Relaxed structures: In0.875Ga0.125As/GaAs0.25Sb0.75 on In0.375Al0.625As(001)

Each layer is strained to the substrate's lattice, and an alloy is one quasirandom cell.

Bulk GaAs0.25Sb0.75, strained in its (001) plane (4 As, 16 Ga and 12 Sb atoms), relaxed in r2SCAN+rVV10:
32
Lattice="8.235 0 0 0 8.235 0 0 0 12.2891" pbc="T T T"
Ga 0.002 4.02 0.685
Ga 4.115 4.006 0.709
Ga 0.084 0.093 0.777
Ga 4.025 0.107 0.797
As 2.039 0.065 2.276
Sb 6.187 0.051 2.286
Sb 2.043 4.082 2.276
Sb 6.192 4.063 2.28
Ga 2.054 6.283 3.701
Ga 1.976 1.981 3.833
Ga 6.175 6.175 3.791
Ga 6.275 2.056 3.929
As 0.028 2.041 5.349
Sb 0.019 6.19 5.345
Sb 4.094 6.193 5.348
Sb 4.104 2.044 5.356
Ga 0.002 0.106 6.849
Ga 0.017 4.008 6.829
Ga 4.119 0.013 6.943
Ga 4.104 4.105 6.919
Sb 2.038 0.052 8.475
Sb 6.199 0.051 8.474
Sb 2.038 4.059 8.476
Sb 6.197 4.063 8.474
Ga 2.043 6.173 9.955
Ga 6.191 6.187 9.979
Ga 6.175 2.04 10.168
Ga 2.058 2.054 10.151
Sb 0.015 6.193 11.548
Sb 4.101 6.192 11.544
As 0.014 2.035 11.552
As 4.1 2.036 11.554

A superlattice of the two layers (30 As, 27 Ga, 21 In and 18 Sb atoms), relaxed in r2SCAN:
96
Lattice="8.235 0 0 0 8.235 0 0 0 37.2045" pbc="T T T"
In 0.009 0.064 0.699
In 0.038 4.051 0.662
Ga 4.082 4.117 0.756
In 4.115 8.219 0.829
As 2.131 4.094 2.241
As 6.106 4.107 2.16
As 2.022 0.022 2.349
As 6.219 0.013 2.323
In 6.19 6.134 3.825
In 2.072 2.085 3.93
In 6.164 2.102 3.858
In 2.047 6.149 3.857
As 4.129 6.17 5.415
As 8.225 6.158 5.446
As 4.15 2.064 5.497
As 8.204 2.073 5.483
In 4.146 4.149 7.047
In 4.145 8.202 7.043
In 8.206 4.134 7.067
In 8.202 8.214 7.061
As 2.072 0.001 8.61
As 2.065 4.117 8.589
As 6.169 4.215 8.691
As 6.156 8.132 8.712
In 2.087 2.076 10.186
In 6.155 2.071 10.18
In 2.08 6.16 10.183
Ga 6.156 6.157 10.183
As 8.135 6.17 11.62
As 0 2.059 11.725
As 4.217 6.081 11.711
As 4.126 2.158 11.814
In 4.139 8.21 13.242
In 8.212 8.201 13.25
Ga 4.154 4.143 13.251
In 8.202 4.146 13.265
As 2.164 4.157 14.695
As 6.073 4.134 14.794
As 2.062 8.205 14.796
As 6.171 8.224 14.849
In 2.078 2.091 16.299
In 6.152 2.063 16.397
In 2.098 6.151 16.378
In 6.137 6.179 16.435
As 0.033 2.064 17.936
As 4.077 2.042 17.984
As 0.025 6.181 17.957
As 4.091 6.191 18.062
Ga 0.083 0.005 19.341
Ga 0.008 4.122 19.29
Ga 4.018 0.032 19.426
Ga 4.104 4.085 19.352
As 2.02 0.027 20.879
Sb 6.199 0.02 20.884
Sb 2.03 4.111 20.904
Sb 6.199 4.095 20.891
Ga 2.048 6.287 22.345
Ga 1.967 1.973 22.409
Ga 6.177 6.178 22.432
Ga 6.284 2.054 22.498
As 0.026 2.039 23.939
Sb 4.105 2.038 23.931
Sb 0.017 6.189 23.979
Sb 4.092 6.196 23.976
Ga 0.015 3.997 25.436
Ga 4.119 0.026 25.549
Ga 0 0.115 25.454
Ga 4.101 4.09 25.519
Sb 2.036 0.059 27.077
Sb 6.201 0.058 27.077
Sb 2.036 4.052 27.082
Sb 6.196 4.061 27.078
Ga 2.041 6.176 28.554
Ga 6.198 6.191 28.58
Ga 6.178 2.041 28.771
Ga 2.054 2.052 28.76
As 4.103 2.035 30.144
Sb 4.104 6.195 30.137
As 0.012 2.027 30.165
Sb 0.017 6.2 30.16
Ga 0.001 4.016 31.576
Ga 4.119 4.003 31.581
Ga 0.076 0.094 31.701
Ga 4.031 0.112 31.676
Sb 2.054 4.078 33.147
As 2.065 0.078 33.171
Sb 6.16 0.059 33.203
Sb 6.184 4.053 33.16
Ga 2.089 6.279 34.564
Ga 2.007 1.999 34.734
Ga 6.137 6.158 34.676
Ga 6.26 2.072 34.848
Sb 0.028 6.196 36.138
As 0.044 2.039 36.203
Sb 4.102 2.108 36.313
Sb 4.08 6.118 36.264
